Relaxed crystal structures

Y2MnFeO6 (P21/c), relaxed in HSEsol:
{"group": "P2_1/c", "cell": {"a": 5.22, "b": 5.667, "c": 9.007, "beta": 124.95}, "sites": [["Y", "4e", 0.2702, 0.078, 0.7509], ["Mn", "2a", 0, 0, 0], ["Fe", "2d", 0.5, 0, 0.5], ["O", "4e", 0.1307, 0.038, 0.2427], ["O", "4e", 0.2568, 0.68, 0.0586], ["O", "4e", 0.3555, 0.1848, 0.0525]]}
